Relaxed point defects in CuBeBr3 (P2221)

Each is one defect in a periodic cell, named by the atoms that it adds and removes. Nearby atoms may have rearranged, and its site needn't be the most stable one. Unless it was free, the lattice is the bulk crystal's, which may come from another functional.

Se in place of one Br atom (Be16Br47Cu16Se, charge -1), loosely relaxed in r2SCAN+rVV10:
80
Lattice="0 -11.1204 0 0 -5.5602 10.7864 -16.0347 0 0" pbc="T T T"
Cu -1.396 -5.585 0.003
Cu -1.302 -11.045 0.115
Cu -14.565 -8.445 0.076
Br -10.573 -9.873 1.164
Br -10.562 -4.29 1.154
Se -16.026 -9.66 1.345
Br -13.104 -6.852 1.265
Br -8.017 -6.831 1.345
Br 0.001 -4.119 1.336
Br -13.085 -1.332 1.327
Br -8.021 -1.275 1.345
Br -2.925 -6.848 1.415
Br -2.948 -1.335 1.368
Br -5.463 -9.877 1.529
Br -5.475 -4.292 1.536
Cu -14.73 -11.054 2.582
Cu -1.476 -8.463 2.605
Be -6.829 -11.122 2.694
Be -4.062 -11.131 2.699
Cu -14.639 -5.594 2.667
Be -6.835 -5.552 2.695
Be -4.072 -5.537 2.704
Cu -1.502 -2.755 2.687
Br -5.477 -12.377 3.866
Br -5.471 -6.797 3.866
Br -8.017 -9.844 4.046
Br -2.964 -9.811 4.046
Br -8.033 -4.284 4.041
Br -2.924 -4.22 4.029
Br -16.004 -12.589 4.058
Br -13.113 -9.854 4.085
Br -0.036 -6.961 4.053
Br -13.124 -4.254 4.075
Br -10.56 -12.38 4.242
Br -10.585 -6.819 4.219
Cu -1.397 -11.149 5.348
Cu -14.525 -8.332 5.325
Be -11.958 -11.123 5.404
Be -9.196 -11.122 5.399
Be -11.975 -5.571 5.392
Be -9.215 -5.568 5.384
Cu -1.403 -5.538 5.429
Cu -14.524 -2.798 5.424
Br -10.558 -9.875 6.574
Br -10.578 -4.32 6.555
Br -13.094 -12.451 6.728
Br -8.01 -12.4 6.749
Br 0.001 -9.694 6.684
Br -13.13 -6.885 6.703
Br -8.027 -6.841 6.732
Br -2.914 -12.447 6.778
Br -2.942 -6.895 6.755
Br -16.031 -4.129 6.784
Br -5.457 -9.88 6.921
Br -5.478 -4.315 6.903
Cu -1.493 -8.365 8.046
Cu -1.49 -13.879 8.141
Cu -14.633 -11.091 8.051
Be -6.82 -11.126 8.094
Be -4.06 -11.127 8.087
Cu -14.636 -5.57 8.142
Be -6.84 -5.561 8.079
Be -4.076 -5.56 8.073
Br -5.474 -6.819 9.235
Br -5.45 -12.376 9.259
Br -13.07 -15.36 9.439
Br -8.02 -15.403 9.431
Br -2.912 -15.406 9.382
Br -15.996 -12.512 9.419
Br -13.111 -9.773 9.445
Br -8.004 -9.845 9.437
Br -2.914 -9.804 9.396
Br -0.036 -7.02 9.42
Br -10.564 -12.356 9.61
Br -10.565 -6.814 9.611
Be -11.963 -11.093 10.769
Be -9.202 -11.112 10.784
Cu -14.527 -8.299 10.781
Be -11.976 -5.565 10.781
Be -9.21 -5.56 10.782

Se in place of one Br atom (Be16Br47Cu16Se, charge +1, atomic moments summing to 1.9 μB), loosely relaxed in r2SCAN+rVV10:
80
Lattice="0 -11.1204 0 0 -5.5602 10.7864 -16.0347 0 0" pbc="T T T"
Cu -1.406 -11.005 0.13
Cu -14.556 -8.462 0.136
Br -10.565 -9.872 1.161
Br -10.568 -4.297 1.157
Se -16.03 -9.696 1.347
Br -13.113 -6.858 1.291
Br -8.017 -6.834 1.346
Br -16.032 -4.127 1.344
Br -13.103 -1.33 1.316
Br -8.017 -1.282 1.344
Br -2.922 -6.855 1.389
Br -2.932 -1.337 1.381
Br -5.464 -9.874 1.528
Br -5.469 -4.294 1.536
Cu -14.638 -11.003 2.565
Cu -1.487 -8.456 2.557
Be -6.853 -11.122 2.697
Be -4.119 -11.131 2.7
Cu -14.629 -5.583 2.715
Be -6.854 -5.552 2.699
Be -4.115 -5.539 2.708
Cu -1.498 -2.762 2.726
Br -5.472 -12.375 3.871
Br -5.466 -6.797 3.872
Br -15.988 -12.506 4.012
Br -8.022 -9.841 4.045
Br -2.931 -9.799 4.015
Br -0.032 -7.043 3.991
Br -8.036 -4.279 4.043
Br -2.915 -4.224 4.02
Br -13.107 -9.835 4.095
Br -13.129 -4.244 4.065
Br -10.563 -12.383 4.235
Br -10.591 -6.817 4.218
Cu -1.395 -5.58 5.346
Cu -14.539 -13.885 5.382
Be -11.917 -11.141 5.415
Be -9.182 -11.125 5.401
Cu -1.416 -11.129 5.368
Cu -14.538 -8.345 5.355
Be -11.947 -5.566 5.386
Be -9.206 -5.566 5.387
Br -10.566 -9.878 6.574
Br -10.592 -4.319 6.558
Br -13.111 -12.464 6.724
Br -8.005 -12.405 6.745
Br -13.151 -6.887 6.699
Br -2.902 -6.896 6.747
Br -8.031 -6.844 6.734
Br -0.002 -4.144 6.72
Br -2.889 -12.442 6.777
Br -0.003 -9.691 6.758
Br -5.443 -9.878 6.917
Br -5.464 -4.321 6.898
Cu -1.501 -13.894 8.116
Cu -14.63 -11.14 8.089
Be -6.831 -11.126 8.09
Be -4.09 -11.123 8.092
Cu -1.5 -8.325 8.114
Cu -14.623 -5.563 8.121
Be -6.851 -5.564 8.074
Be -4.112 -5.583 8.054
Br -5.465 -6.821 9.236
Br -5.443 -12.374 9.259
Br -8.012 -15.401 9.429
Br -2.925 -15.389 9.373
Br -7.999 -9.84 9.435
Br -2.911 -9.8 9.415
Br -13.099 -15.347 9.466
Br -15.989 -12.584 9.461
Br -13.124 -9.78 9.454
Br -0.043 -6.933 9.479
Br -10.567 -12.357 9.607
Br -10.568 -6.813 9.608
Be -11.924 -11.098 10.767
Be -9.183 -11.113 10.78
Cu -1.402 -11.138 10.755
Cu -14.535 -8.313 10.754
Be -11.919 -5.565 10.78
Be -9.183 -5.562 10.777

Se in place of one Br atom (Be16Br47Cu16Se, atomic moments summing to 0.9 μB), relaxed in r2SCAN+rVV10:
80
Lattice="0 -11.1204 0 0 -5.5602 10.7864 -16.0347 0 0" pbc="T T T"
Be -11.944 -0.013 0
Cu -1.388 -11.053 0.146
Cu -14.565 -8.431 0.15
Br -10.572 -9.873 1.163
Br -10.561 -4.29 1.151
Se -0.013 -9.696 1.347
Br -13.095 -6.845 1.293
Br -8.018 -6.833 1.345
Br -16.031 -4.127 1.345
Br -13.068 -1.361 1.327
Br -8.017 -1.28 1.344
Br -2.928 -6.827 1.414
Br -2.958 -1.369 1.35
Br -5.46 -9.873 1.523
Br -5.476 -4.286 1.541
Cu -14.655 -11.054 2.542
Cu -1.476 -8.426 2.552
Be -6.839 -11.119 2.694
Be -4.085 -11.137 2.68
Cu -14.638 -5.589 2.702
Be -6.85 -5.549 2.699
Be -4.099 -5.517 2.724
Cu -1.505 -2.766 2.708
Br -5.463 -12.367 3.867
Br -5.471 -6.789 3.874
Br -15.986 -12.536 4.002
Br -8.017 -9.842 4.047
Br -2.911 -9.815 3.988
Br -0.038 -6.995 4.041
Br -8.04 -4.277 4.045
Br -2.921 -4.209 4.043
Br -13.117 -9.834 4.08
Br -13.128 -4.246 4.074
Br -10.569 -12.382 4.234
Br -10.589 -6.815 4.218
Cu -1.395 -11.146 5.349
Cu -14.537 -13.893 5.392
Be -11.948 -11.129 5.398
Be -9.196 -11.123 5.398
Cu -14.535 -8.346 5.352
Be -11.965 -5.568 5.391
Be -9.216 -5.564 5.389
Cu -1.402 -5.55 5.411
Br -10.574 -9.871 6.562
Br -10.591 -4.316 6.56
Br -13.115 -12.451 6.72
Br -8.009 -12.4 6.744
Br -16.027 -9.715 6.719
Br -13.141 -6.887 6.701
Br -8.027 -6.839 6.733
Br -2.889 -12.443 6.773
Br -2.924 -6.899 6.752
Br -16.025 -4.121 6.756
Br -5.444 -9.882 6.913
Br -5.46 -4.311 6.914
Cu -1.493 -13.881 8.127
Cu -14.64 -11.128 8.089
Be -6.821 -11.126 8.089
Be -4.072 -11.128 8.085
Cu -1.492 -8.359 8.053
Cu -14.634 -5.573 8.124
Be -6.84 -5.561 8.078
Be -4.086 -5.575 8.072
Br -5.468 -6.824 9.238
Br -5.442 -12.378 9.257
Br -8.015 -15.4 9.429
Br -2.906 -15.395 9.382
Br -7.998 -9.839 9.429
Br -2.905 -9.807 9.395
Br -0.047 -6.988 9.437
Br -13.117 -15.364 9.487
Br -15.99 -12.567 9.472
Br -13.126 -9.78 9.453
Br -10.567 -12.357 9.609
Br -10.566 -6.809 9.605
Be -11.94 -11.088 10.763
Be -9.189 -11.11 10.777
Cu -1.401 -11.131 10.769
Cu -14.541 -8.302 10.77
Be -9.195 -5.559 10.779
